Relaxed structures from a DFT study of an adlayer of CH3O on Ir(111)

They can include metastable forms and reference structures, such as a clean host or a free molecule. Learned potentials proposed many of the starting structures, and made any amorphous part.

A slab (C9H27Ir96O9), relaxed in rev-vdW-DF2 with the first 64 atoms held:
141
Lattice="10.9144 0 0 -5.4572 9.4522 0 0 0 27.5" pbc="T T F"
Ir 1.364 0.788 6
Ir 4.093 0.788 6
Ir 6.822 0.788 6
Ir 9.55 0.788 6
Ir 0 3.151 6
Ir 2.729 3.151 6
Ir 5.457 3.151 6
Ir 8.186 3.151 6
Ir -1.364 5.514 6
Ir 1.364 5.514 6
Ir 4.093 5.514 6
Ir 6.822 5.514 6
Ir -2.729 7.877 6
Ir 0 7.877 6
Ir 2.729 7.877 6
Ir 5.457 7.877 6
Ir 0 0 8.228
Ir 2.729 0 8.228
Ir 5.457 0 8.228
Ir 8.186 0 8.228
Ir -1.364 2.363 8.228
Ir 1.364 2.363 8.228
Ir 4.093 2.363 8.228
Ir 6.822 2.363 8.228
Ir -2.729 4.726 8.228
Ir 0 4.726 8.228
Ir 2.729 4.726 8.228
Ir 5.457 4.726 8.228
Ir -4.093 7.089 8.228
Ir -1.364 7.089 8.228
Ir 1.364 7.089 8.228
Ir 4.093 7.089 8.228
Ir 0 1.575 10.456
Ir 2.729 1.575 10.456
Ir 5.457 1.575 10.456
Ir 8.186 1.575 10.456
Ir -1.364 3.938 10.456
Ir 1.364 3.938 10.456
Ir 4.093 3.938 10.456
Ir 6.822 3.938 10.456
Ir -2.729 6.301 10.456
Ir 0 6.301 10.456
Ir 2.729 6.301 10.456
Ir 5.457 6.301 10.456
Ir -4.093 8.665 10.456
Ir -1.364 8.665 10.456
Ir 1.364 8.665 10.456
Ir 4.093 8.665 10.456
Ir 1.364 0.788 12.684
Ir 4.093 0.788 12.684
Ir 6.822 0.788 12.684
Ir 9.55 0.788 12.684
Ir 0 3.151 12.684
Ir 2.729 3.151 12.684
Ir 5.457 3.151 12.684
Ir 8.186 3.151 12.684
Ir -1.364 5.514 12.684
Ir 1.364 5.514 12.684
Ir 4.093 5.514 12.684
Ir 6.822 5.514 12.684
Ir -2.729 7.877 12.684
Ir 0 7.877 12.684
Ir 2.729 7.877 12.684
Ir 5.457 7.877 12.684
Ir 0.006 4.745 14.836
Ir 4.094 2.336 14.881
Ir 6.829 2.347 14.873
Ir 1.384 2.366 14.897
Ir 9.535 2.368 14.914
Ir -2.728 4.724 14.94
Ir 2.745 4.723 14.928
Ir 5.466 4.754 14.901
Ir -4.056 7.085 14.892
Ir 4.067 7.088 14.891
Ir -5.448 9.445 14.859
Ir 8.199 0.001 14.97
Ir -1.352 7.115 14.967
Ir 1.364 7.112 14.97
Ir 0.023 9.45 14.983
Ir -2.723 9.45 14.988
Ir 0.013 1.578 17.038
Ir 1.359 3.934 17.028
Ir 4.099 3.931 17.036
Ir 6.835 3.927 17.049
Ir 5.468 1.592 17.053
Ir 8.249 1.604 17.135
Ir -1.314 3.936 17.052
Ir -2.759 6.276 17.132
Ir 0.015 6.277 17.078
Ir 5.461 6.276 17.059
Ir -4.09 8.685 17.081
Ir 4.115 8.672 17.058
Ir 2.697 1.599 17.154
Ir 2.773 6.269 17.152
Ir -1.378 8.662 17.188
Ir 1.373 8.666 17.195
O 5.429 7.877 18.632
O 5.506 2.982 18.653
O -0.074 4.819 18.705
O 2.865 1.833 19.124
O 8.23 2.005 19.089
O -2.703 6.222 19.112
O 2.715 6.222 19.138
O -1.193 8.864 19.125
O 1.657 8.883 19.127
H -0.74 1.463 19.555
H 1.088 2.801 19.611
H 3.066 4.21 19.609
H 7.936 4.227 19.704
H 6.464 5.237 19.668
H 4.467 5.295 19.784
H -3.165 8.706 19.786
C 3.366 5.236 19.89
C 7.551 5.252 19.878
C 9.14 1.389 19.953
C 1.784 2.03 19.986
C 5.531 2.601 20.039
H 0.469 7.385 19.98
H 8.892 0.326 20.092
H 1.207 1.101 20.146
C -0.193 4.93 20.128
C 5.297 7.891 20.059
H 4.613 2.033 20.239
H 6.426 1.989 20.206
C 1.134 8.214 20.246
C -2.13 8.71 20.155
H 4.266 7.609 20.31
H -0.886 5.746 20.366
H 5.51 8.902 20.432
H -0.586 3.982 20.528
H 6.016 7.186 20.496
H 0.8 5.138 20.551
H 5.566 3.51 20.66
H -1.953 7.762 20.693
H 1.976 7.818 20.844
H 3.456 0.094 20.867
H 9.097 1.906 20.934
H 7.698 5.508 20.948
H 0.57 8.937 20.865
H 2.18 2.36 20.969
H 3.114 5.403 20.959

A slab (C10H30Ir96O10), relaxed in rev-vdW-DF2 with the first 64 atoms held:
146
Lattice="10.9144 0 0 -5.4572 9.4522 0 0 0 27.5" pbc="T T F"
Ir 1.364 0.788 6
Ir 4.093 0.788 6
Ir 6.822 0.788 6
Ir 9.55 0.788 6
Ir 0 3.151 6
Ir 2.729 3.151 6
Ir 5.457 3.151 6
Ir 8.186 3.151 6
Ir -1.364 5.514 6
Ir 1.364 5.514 6
Ir 4.093 5.514 6
Ir 6.822 5.514 6
Ir -2.729 7.877 6
Ir 0 7.877 6
Ir 2.729 7.877 6
Ir 5.457 7.877 6
Ir 0 0 8.228
Ir 2.729 0 8.228
Ir 5.457 0 8.228
Ir 8.186 0 8.228
Ir -1.364 2.363 8.228
Ir 1.364 2.363 8.228
Ir 4.093 2.363 8.228
Ir 6.822 2.363 8.228
Ir -2.729 4.726 8.228
Ir 0 4.726 8.228
Ir 2.729 4.726 8.228
Ir 5.457 4.726 8.228
Ir -4.093 7.089 8.228
Ir -1.364 7.089 8.228
Ir 1.364 7.089 8.228
Ir 4.093 7.089 8.228
Ir 0 1.575 10.456
Ir 2.729 1.575 10.456
Ir 5.457 1.575 10.456
Ir 8.186 1.575 10.456
Ir -1.364 3.938 10.456
Ir 1.364 3.938 10.456
Ir 4.093 3.938 10.456
Ir 6.822 3.938 10.456
Ir -2.729 6.301 10.456
Ir 0 6.301 10.456
Ir 2.729 6.301 10.456
Ir 5.457 6.301 10.456
Ir -4.093 8.665 10.456
Ir -1.364 8.665 10.456
Ir 1.364 8.665 10.456
Ir 4.093 8.665 10.456
Ir 1.364 0.788 12.684
Ir 4.093 0.788 12.684
Ir 6.822 0.788 12.684
Ir 9.55 0.788 12.684
Ir 0 3.151 12.684
Ir 2.729 3.151 12.684
Ir 5.457 3.151 12.684
Ir 8.186 3.151 12.684
Ir -1.364 5.514 12.684
Ir 1.364 5.514 12.684
Ir 4.093 5.514 12.684
Ir 6.822 5.514 12.684
Ir -2.729 7.877 12.684
Ir 0 7.877 12.684
Ir 2.729 7.877 12.684
Ir 5.457 7.877 12.684
Ir 0.019 -0.001 14.921
Ir 2.739 0.001 14.899
Ir 8.184 0.015 14.909
Ir 1.354 2.346 14.931
Ir 4.085 2.365 14.92
Ir 6.833 2.37 14.907
Ir -0.017 4.726 14.941
Ir 2.745 4.712 14.919
Ir 5.461 4.746 14.885
Ir -1.356 7.079 14.897
Ir 4.091 7.066 14.915
Ir 6.818 7.081 14.877
Ir -0.027 9.418 14.871
Ir 9.547 2.362 14.956
Ir 8.179 4.718 14.969
Ir 1.375 7.055 14.952
Ir 5.473 1.532 16.996
Ir 1.381 3.941 17.046
Ir -4.105 8.676 17.035
Ir 1.379 8.666 17.038
Ir 4.092 8.669 17.028
Ir 0.024 1.548 17.141
Ir -1.362 3.935 17.148
Ir 6.78 3.949 17.091
Ir 4.129 3.954 17.083
Ir -2.732 6.286 17.054
Ir 2.75 6.313 17.137
Ir 5.464 6.346 17.137
Ir -1.326 8.682 17.11
Ir 8.205 1.547 17.172
Ir 2.749 1.637 17.151
Ir 0.045 6.26 17.184
O -2.729 7.866 18.576
O 5.51 0.001 18.675
O 5.42 3.939 18.781
O -0.064 1.494 19.098
O 7.797 1.504 19.13
O 2.889 1.648 19.143
O -1.32 3.91 19.112
O 2.835 6.3 19.109
O -0.121 6.511 19.148
O 5.692 6.759 19.093
H 3.711 8.169 19.325
H -2.575 5.494 19.584
H 1.955 8.105 19.613
H 4.64 2.232 19.66
H 2.906 3.685 19.663
H 7.603 3.88 19.666
C 2.886 7.536 19.743
H 5.43 8.924 19.656
H 1.491 0.387 19.84
H 1.31 2.86 19.756
C -2.386 4.439 19.845
C 0.403 0.454 19.917
H 6.369 2.51 19.924
C 2.395 2.736 19.908
C 5.394 2.998 19.853
H 0.929 4.856 19.891
C -2.653 7.862 20.01
C 0.023 9.369 20.104
C 0.396 5.753 20.221
C 8.499 1.425 20.343
H 4.502 5.504 20.271
C 5.433 6.087 20.295
H -1.817 7.221 20.303
H 9.364 2.098 20.372
H -3.601 7.487 20.401
H -0.048 8.315 20.387
H -2.483 8.887 20.352
H 6.397 0.358 20.502
H 4.611 0.473 20.478
H 8.836 0.398 20.556
H 6.269 5.428 20.587
H 5.151 3.539 20.783
H 1.082 6.372 20.823
H 3.086 7.386 20.822
H -2.14 4.369 20.923
H -0.433 5.448 20.883
H 0.139 0.705 20.962
H 2.576 2.507 20.977
H 7.795 1.723 21.148
H 5.329 6.865 21.08

A slab (C10H30Ir96O10), relaxed in rev-vdW-DF2 with the first 64 atoms held:
146
Lattice="10.9144 0 0 -5.4572 9.4522 0 0 0 27.5" pbc="T T F"
Ir 1.364 0.788 6
Ir 4.093 0.788 6
Ir 6.822 0.788 6
Ir 9.55 0.788 6
Ir 0 3.151 6
Ir 2.729 3.151 6
Ir 5.457 3.151 6
Ir 8.186 3.151 6
Ir -1.364 5.514 6
Ir 1.364 5.514 6
Ir 4.093 5.514 6
Ir 6.822 5.514 6
Ir -2.729 7.877 6
Ir 0 7.877 6
Ir 2.729 7.877 6
Ir 5.457 7.877 6
Ir 0 0 8.228
Ir 2.729 0 8.228
Ir 5.457 0 8.228
Ir 8.186 0 8.228
Ir -1.364 2.363 8.228
Ir 1.364 2.363 8.228
Ir 4.093 2.363 8.228
Ir 6.822 2.363 8.228
Ir -2.729 4.726 8.228
Ir 0 4.726 8.228
Ir 2.729 4.726 8.228
Ir 5.457 4.726 8.228
Ir -4.093 7.089 8.228
Ir -1.364 7.089 8.228
Ir 1.364 7.089 8.228
Ir 4.093 7.089 8.228
Ir 0 1.575 10.456
Ir 2.729 1.575 10.456
Ir 5.457 1.575 10.456
Ir 8.186 1.575 10.456
Ir -1.364 3.938 10.456
Ir 1.364 3.938 10.456
Ir 4.093 3.938 10.456
Ir 6.822 3.938 10.456
Ir -2.729 6.301 10.456
Ir 0 6.301 10.456
Ir 2.729 6.301 10.456
Ir 5.457 6.301 10.456
Ir -4.093 8.665 10.456
Ir -1.364 8.665 10.456
Ir 1.364 8.665 10.456
Ir 4.093 8.665 10.456
Ir 1.364 0.788 12.684
Ir 4.093 0.788 12.684
Ir 6.822 0.788 12.684
Ir 9.55 0.788 12.684
Ir 0 3.151 12.684
Ir 2.729 3.151 12.684
Ir 5.457 3.151 12.684
Ir 8.186 3.151 12.684
Ir -1.364 5.514 12.684
Ir 1.364 5.514 12.684
Ir 4.093 5.514 12.684
Ir 6.822 5.514 12.684
Ir -2.729 7.877 12.684
Ir 0 7.877 12.684
Ir 2.729 7.877 12.684
Ir 5.457 7.877 12.684
Ir 8.19 0.008 14.933
Ir 1.353 2.349 14.923
Ir 4.077 2.367 14.922
Ir 6.824 2.365 14.893
Ir 9.533 2.366 14.936
Ir -0.016 4.727 14.938
Ir 2.743 4.724 14.927
Ir 5.45 4.75 14.89
Ir -1.352 7.073 14.894
Ir 6.817 7.071 14.872
Ir -5.43 9.434 14.887
Ir -2.711 9.449 14.882
Ir -0.024 9.416 14.876
Ir 8.173 4.721 14.967
Ir 1.379 7.06 14.968
Ir 4.087 7.089 14.972
Ir 5.454 1.529 16.994
Ir 1.369 3.922 17.047
Ir -4.069 8.659 17
Ir 0.016 1.549 17.092
Ir 2.722 1.622 17.146
Ir 8.16 1.585 17.133
Ir -1.357 3.924 17.147
Ir 4.112 3.94 17.087
Ir 6.773 3.946 17.084
Ir -2.726 6.277 17.055
Ir -1.329 8.679 17.095
Ir 1.374 8.667 17.063
Ir 4.152 8.702 17.088
Ir 0.042 6.254 17.186
Ir 2.745 6.318 17.154
Ir 5.467 6.324 17.153
O -2.728 7.868 18.578
O 0.085 9.425 18.691
O 10.276 0.484 18.791
O 5.337 3.89 18.786
O 2.726 1.539 19.15
O 7.731 1.627 19.086
O -1.327 3.856 19.12
O 2.805 6.207 19.121
O 5.772 6.633 19.116
O -0.128 6.498 19.151
H 4.574 2.135 19.602
H 7.569 3.942 19.58
H -2.488 5.501 19.628
H 3.799 7.949 19.642
H 2.024 8.057 19.644
H 1.245 0.408 19.663
H 1.062 2.671 19.731
H 2.612 3.569 19.667
C 0.224 0.063 19.847
C -2.39 4.423 19.835
C 2.152 2.591 19.904
C 5.228 2.969 19.866
H 0.875 4.82 19.909
C 2.875 7.396 19.863
H 5.678 8.422 19.896
C -2.634 7.878 20.011
H 6.223 2.591 20.111
C 0.071 9.345 20.12
C 0.343 5.721 20.23
C 8.454 1.486 20.279
H 9.415 2.018 20.258
H 4.473 5.464 20.267
C 5.438 5.983 20.314
H -1.711 7.361 20.285
H -2.615 8.92 20.348
H -3.504 7.358 20.418
H 0.072 8.291 20.414
H 4.624 0.387 20.495
H 6.413 0.398 20.516
H 8.626 0.428 20.537
H 6.224 5.271 20.62
H 4.799 3.502 20.733
H -0.148 0.497 20.793
H -2.202 4.277 20.916
H -0.507 5.425 20.866
H 1.017 6.326 20.859
H 2.873 7.139 20.939
H 2.321 2.375 20.978
H 7.84 1.934 21.088
H 5.368 6.761 21.104

A slab (C10H30Ir96O10), relaxed in rev-vdW-DF2 with the first 64 atoms held:
146
Lattice="10.9144 0 0 -5.4572 9.4522 0 0 0 27.5" pbc="T T F"
Ir 1.364 0.788 6
Ir 4.093 0.788 6
Ir 6.822 0.788 6
Ir 9.55 0.788 6
Ir 0 3.151 6
Ir 2.729 3.151 6
Ir 5.457 3.151 6
Ir 8.186 3.151 6
Ir -1.364 5.514 6
Ir 1.364 5.514 6
Ir 4.093 5.514 6
Ir 6.822 5.514 6
Ir -2.729 7.877 6
Ir 0 7.877 6
Ir 2.729 7.877 6
Ir 5.457 7.877 6
Ir 0 0 8.228
Ir 2.729 0 8.228
Ir 5.457 0 8.228
Ir 8.186 0 8.228
Ir -1.364 2.363 8.228
Ir 1.364 2.363 8.228
Ir 4.093 2.363 8.228
Ir 6.822 2.363 8.228
Ir -2.729 4.726 8.228
Ir 0 4.726 8.228
Ir 2.729 4.726 8.228
Ir 5.457 4.726 8.228
Ir -4.093 7.089 8.228
Ir -1.364 7.089 8.228
Ir 1.364 7.089 8.228
Ir 4.093 7.089 8.228
Ir 0 1.575 10.456
Ir 2.729 1.575 10.456
Ir 5.457 1.575 10.456
Ir 8.186 1.575 10.456
Ir -1.364 3.938 10.456
Ir 1.364 3.938 10.456
Ir 4.093 3.938 10.456
Ir 6.822 3.938 10.456
Ir -2.729 6.301 10.456
Ir 0 6.301 10.456
Ir 2.729 6.301 10.456
Ir 5.457 6.301 10.456
Ir -4.093 8.665 10.456
Ir -1.364 8.665 10.456
Ir 1.364 8.665 10.456
Ir 4.093 8.665 10.456
Ir 1.364 0.788 12.684
Ir 4.093 0.788 12.684
Ir 6.822 0.788 12.684
Ir 9.55 0.788 12.684
Ir 0 3.151 12.684
Ir 2.729 3.151 12.684
Ir 5.457 3.151 12.684
Ir 8.186 3.151 12.684
Ir -1.364 5.514 12.684
Ir 1.364 5.514 12.684
Ir 4.093 5.514 12.684
Ir 6.822 5.514 12.684
Ir -2.729 7.877 12.684
Ir 0 7.877 12.684
Ir 2.729 7.877 12.684
Ir 5.457 7.877 12.684
Ir 2.747 0.017 14.87
Ir 8.182 0.008 14.926
Ir -1.344 2.363 14.862
Ir 4.072 2.363 14.896
Ir 6.824 2.354 14.852
Ir 2.702 4.742 14.94
Ir 5.436 4.737 14.888
Ir 8.17 4.735 14.943
Ir -1.335 7.077 14.893
Ir 6.807 7.072 14.868
Ir -5.429 9.428 14.888
Ir 5.457 0 14.981
Ir 1.361 2.378 14.96
Ir 0.01 4.726 14.987
Ir 1.373 7.103 14.992
Ir 4.065 7.094 14.966
Ir 8.202 1.61 17.033
Ir 6.786 3.932 17.042
Ir 4.056 3.954 17.029
Ir -2.74 6.269 17.048
Ir -4.065 8.65 16.995
Ir 0.014 1.512 17.063
Ir 2.739 1.586 17.135
Ir 5.469 1.597 17.086
Ir -1.376 3.885 17.095
Ir -0.052 6.288 17.148
Ir 5.482 6.289 17.126
Ir -1.356 8.69 17.07
Ir 4.136 8.681 17.088
Ir 1.352 3.929 17.219
Ir 2.749 6.347 17.182
Ir 1.357 8.701 17.178
O -2.707 7.914 18.596
O 5.76 2.907 18.746
O 10.094 0.39 18.773
O 8.683 2.889 18.791
O 2.449 1.295 19.066
O 2.916 6.051 19.106
O -0.202 6.392 19.118
O 5.635 6.581 19.084
O 1.641 9.106 19.11
O 1.14 3.602 19.177
H -2.11 5.623 19.515
H -0.737 4.518 19.736
H 3.662 2.799 19.829
H 6.842 5.068 19.796
C -1.055 5.554 19.846
H 5.734 8.4 19.801
H -0.273 9.428 19.818
H 6.918 1.637 19.898
H 3.342 7.952 19.861
C 5.351 9.418 19.937
H -0.55 2.484 19.976
C 6.313 2.539 20.009
C 9.27 2.528 20.04
H 5.076 4.801 19.993
C 5.875 5.564 20.002
C -2.676 8.013 20.028
H 0.711 0.675 20.117
C 3.223 1.828 20.098
C 0.661 8.913 20.097
C 3.07 6.943 20.18
H 0.427 7.85 20.232
H -3.038 9.001 20.314
H 4.038 1.136 20.362
H 8.868 1.557 20.351
H 6.935 3.351 20.393
C 1.523 4.244 20.367
H 1.171 5.279 20.418
H -1.647 7.874 20.367
H 2.611 4.261 20.517
H -3.321 7.237 20.453
H 5.496 2.363 20.722
H 2.123 7.006 20.743
H 8.978 3.283 20.792
H 4.65 9.425 20.791
H -0.997 5.837 20.917
H 3.833 6.544 20.868
H 2.587 1.952 20.994
H 5.921 6.011 21.016
H 1.038 9.336 21.048
H 1.058 3.667 21.192

A slab (C10H30Ir96O10), relaxed in rev-vdW-DF2 with the first 64 atoms held:
146
Lattice="10.9144 0 0 -5.4572 9.4522 0 0 0 27.5" pbc="T T F"
Ir 1.364 0.788 6
Ir 4.093 0.788 6
Ir 6.822 0.788 6
Ir 9.55 0.788 6
Ir 0 3.151 6
Ir 2.729 3.151 6
Ir 5.457 3.151 6
Ir 8.186 3.151 6
Ir -1.364 5.514 6
Ir 1.364 5.514 6
Ir 4.093 5.514 6
Ir 6.822 5.514 6
Ir -2.729 7.877 6
Ir 0 7.877 6
Ir 2.729 7.877 6
Ir 5.457 7.877 6
Ir 0 0 8.228
Ir 2.729 0 8.228
Ir 5.457 0 8.228
Ir 8.186 0 8.228
Ir -1.364 2.363 8.228
Ir 1.364 2.363 8.228
Ir 4.093 2.363 8.228
Ir 6.822 2.363 8.228
Ir -2.729 4.726 8.228
Ir 0 4.726 8.228
Ir 2.729 4.726 8.228
Ir 5.457 4.726 8.228
Ir -4.093 7.089 8.228
Ir -1.364 7.089 8.228
Ir 1.364 7.089 8.228
Ir 4.093 7.089 8.228
Ir 0 1.575 10.456
Ir 2.729 1.575 10.456
Ir 5.457 1.575 10.456
Ir 8.186 1.575 10.456
Ir -1.364 3.938 10.456
Ir 1.364 3.938 10.456
Ir 4.093 3.938 10.456
Ir 6.822 3.938 10.456
Ir -2.729 6.301 10.456
Ir 0 6.301 10.456
Ir 2.729 6.301 10.456
Ir 5.457 6.301 10.456
Ir -4.093 8.665 10.456
Ir -1.364 8.665 10.456
Ir 1.364 8.665 10.456
Ir 4.093 8.665 10.456
Ir 1.364 0.788 12.684
Ir 4.093 0.788 12.684
Ir 6.822 0.788 12.684
Ir 9.55 0.788 12.684
Ir 0 3.151 12.684
Ir 2.729 3.151 12.684
Ir 5.457 3.151 12.684
Ir 8.186 3.151 12.684
Ir -1.364 5.514 12.684
Ir 1.364 5.514 12.684
Ir 4.093 5.514 12.684
Ir 6.822 5.514 12.684
Ir -2.729 7.877 12.684
Ir 0 7.877 12.684
Ir 2.729 7.877 12.684
Ir 5.457 7.877 12.684
Ir 5.434 0.007 14.937
Ir 8.185 0.002 14.948
Ir 1.344 2.344 14.922
Ir 4.068 2.365 14.884
Ir 6.829 2.36 14.864
Ir 9.536 2.358 14.934
Ir -0.012 4.734 14.927
Ir 2.744 4.728 14.926
Ir 5.451 4.748 14.889
Ir 8.183 4.729 14.946
Ir -1.341 7.089 14.895
Ir 6.82 7.076 14.866
Ir -5.43 9.428 14.891
Ir -2.7 9.446 14.9
Ir 1.371 7.074 14.977
Ir 4.088 7.089 14.973
Ir 5.435 1.625 17.009
Ir 1.361 3.92 17.041
Ir 6.838 3.958 17.036
Ir -2.725 6.274 17.046
Ir -4.071 8.643 17
Ir 0.01 1.539 17.094
Ir 2.709 1.611 17.138
Ir 8.156 1.576 17.138
Ir -1.355 3.916 17.136
Ir 4.062 3.95 17.061
Ir 1.366 8.677 17.096
Ir 4.151 8.688 17.094
Ir 0.036 6.241 17.174
Ir 2.743 6.315 17.154
Ir 5.471 6.281 17.158
Ir -1.313 8.706 17.165
O 5.318 3.111 18.642
O -2.734 7.86 18.579
O 10.268 0.438 18.793
O 0.123 9.171 18.783
O 2.713 1.51 19.141
O 7.695 1.587 19.092
O -1.362 3.816 19.107
O 2.779 6.179 19.12
O -0.171 6.374 19.141
O 5.806 6.529 19.114
H 7.522 3.873 19.49
H 2.544 3.534 19.649
H -2.55 5.445 19.603
H 2.215 8.115 19.604
H 1.237 0.36 19.663
H 1.025 2.588 19.748
H 3.947 7.766 19.749
C 0.218 0.004 19.841
C -2.449 4.364 19.792
H 0.824 4.668 19.826
C 2.121 2.541 19.9
C 2.944 7.344 19.885
H 5.685 8.361 19.881
H 4.624 1.763 20.03
C 5.157 2.712 20.01
C -2.645 7.837 20.012
H 4.439 5.283 20.059
H 9.391 1.985 20.247
C 0.337 5.578 20.187
C 5.422 5.749 20.211
C 0.175 9.023 20.199
C 8.436 1.441 20.271
H -1.724 7.31 20.276
H 6.175 4.979 20.435
H -3.521 7.31 20.401
H -2.626 8.873 20.372
H 8.63 0.383 20.516
H 6.15 2.615 20.462
H 0.275 7.978 20.501
H 6.479 0.158 20.57
H 4.569 3.461 20.55
H -0.744 9.436 20.632
H -0.159 0.421 20.793
H 1.062 6.149 20.789
H -2.305 4.197 20.878
H -0.491 5.294 20.858
H 2.315 2.338 20.972
H 2.816 7.084 20.954
H 7.825 1.866 21.095
H 5.347 6.414 21.097

A slab (C11H33Ir96O11), relaxed in rev-vdW-DF2 with the first 64 atoms held:
151
Lattice="10.9144 0 0 -5.4572 9.4522 0 0 0 27.5" pbc="T T F"
Ir 1.364 0.788 6
Ir 4.093 0.788 6
Ir 6.822 0.788 6
Ir 9.55 0.788 6
Ir 0 3.151 6
Ir 2.729 3.151 6
Ir 5.457 3.151 6
Ir 8.186 3.151 6
Ir -1.364 5.514 6
Ir 1.364 5.514 6
Ir 4.093 5.514 6
Ir 6.822 5.514 6
Ir -2.729 7.877 6
Ir 0 7.877 6
Ir 2.729 7.877 6
Ir 5.457 7.877 6
Ir 0 0 8.228
Ir 2.729 0 8.228
Ir 5.457 0 8.228
Ir 8.186 0 8.228
Ir -1.364 2.363 8.228
Ir 1.364 2.363 8.228
Ir 4.093 2.363 8.228
Ir 6.822 2.363 8.228
Ir -2.729 4.726 8.228
Ir 0 4.726 8.228
Ir 2.729 4.726 8.228
Ir 5.457 4.726 8.228
Ir -4.093 7.089 8.228
Ir -1.364 7.089 8.228
Ir 1.364 7.089 8.228
Ir 4.093 7.089 8.228
Ir 0 1.575 10.456
Ir 2.729 1.575 10.456
Ir 5.457 1.575 10.456
Ir 8.186 1.575 10.456
Ir -1.364 3.938 10.456
Ir 1.364 3.938 10.456
Ir 4.093 3.938 10.456
Ir 6.822 3.938 10.456
Ir -2.729 6.301 10.456
Ir 0 6.301 10.456
Ir 2.729 6.301 10.456
Ir 5.457 6.301 10.456
Ir -4.093 8.665 10.456
Ir -1.364 8.665 10.456
Ir 1.364 8.665 10.456
Ir 4.093 8.665 10.456
Ir 1.364 0.788 12.684
Ir 4.093 0.788 12.684
Ir 6.822 0.788 12.684
Ir 9.55 0.788 12.684
Ir 0 3.151 12.684
Ir 2.729 3.151 12.684
Ir 5.457 3.151 12.684
Ir 8.186 3.151 12.684
Ir -1.364 5.514 12.684
Ir 1.364 5.514 12.684
Ir 4.093 5.514 12.684
Ir 6.822 5.514 12.684
Ir -2.729 7.877 12.684
Ir 0 7.877 12.684
Ir 2.729 7.877 12.684
Ir 5.457 7.877 12.684
Ir 0.022 0.011 14.9
Ir 2.733 0.011 14.856
Ir 8.184 0.015 14.921
Ir 4.082 2.366 14.949
Ir 6.827 2.361 14.9
Ir 5.449 4.746 14.882
Ir 8.182 4.712 14.949
Ir -1.347 7.064 14.863
Ir 4.082 7.069 14.938
Ir 6.807 7.077 14.859
Ir -0.017 9.426 14.869
Ir -1.36 2.368 14.952
Ir 1.381 2.384 14.972
Ir 0.023 4.722 14.99
Ir 2.727 4.711 14.97
Ir 1.384 7.061 14.976
Ir 5.476 1.505 17.031
Ir -2.742 6.291 17.017
Ir -1.362 8.646 16.991
Ir -4.09 8.665 16.988
Ir 4.103 8.687 17.037
Ir 0.017 1.562 17.1
Ir -1.393 3.947 17.119
Ir 4.141 3.944 17.073
Ir 6.78 3.945 17.067
Ir 5.469 6.356 17.145
Ir 1.369 8.68 17.083
Ir 2.775 1.568 17.173
Ir 8.214 1.562 17.177
Ir 1.375 3.906 17.237
Ir 0.029 6.299 17.171
Ir 2.76 6.338 17.169
O -2.749 7.829 18.537
O 5.738 0.085 18.742
O 5.357 4.05 18.75
O 3.025 0.962 19.078
O 0.063 1.448 19.058
O 7.805 1.709 19.132
O -1.445 3.98 19.064
O 2.851 6.224 19.141
O -0.465 6.636 19.053
O 5.814 6.744 19.108
H 4.437 9.156 19.131
O 1.708 3.851 19.19
H -2.839 5.472 19.35
H -4.73 8.955 19.292
H 4.795 2.222 19.514
H 2.391 8.204 19.518
C -0.09 0.184 19.566
H 7.531 3.826 19.722
C -2.522 4.505 19.77
C 5.084 3.219 19.852
C 2.968 7.367 19.942
H 4.01 7.684 20.023
C -2.671 7.851 19.97
C 5.907 0.198 20.152
H 1.114 5.935 20.184
H 9.463 2.132 20.322
H -0.038 4.151 20.282
C 5.593 6.115 20.338
C 0.164 6.459 20.285
H -1.772 8.39 20.254
C 2.79 1.421 20.373
C 8.483 1.642 20.356
H 2.786 2.506 20.443
C 0.947 3.7 20.369
H 4.25 3.674 20.408
H 4.609 5.634 20.41
H -2.623 6.835 20.364
H -3.548 8.352 20.386
H 6.024 1.23 20.467
H 5.964 3.174 20.513
H 1.33 9.103 20.493
H 0.781 2.651 20.627
H 6.365 5.368 20.582
H -0.434 9.232 20.646
H 10.704 0.215 20.669
H 8.605 0.601 20.703
H 1.833 1.041 20.769
H -2.222 4.631 20.831
H 0.343 7.429 20.765
H 3.586 1.038 21.041
H -0.508 5.895 20.958
H 2.604 7.132 20.959
H 7.862 2.16 21.114
H 5.649 6.902 21.12
H 1.524 4.181 21.184
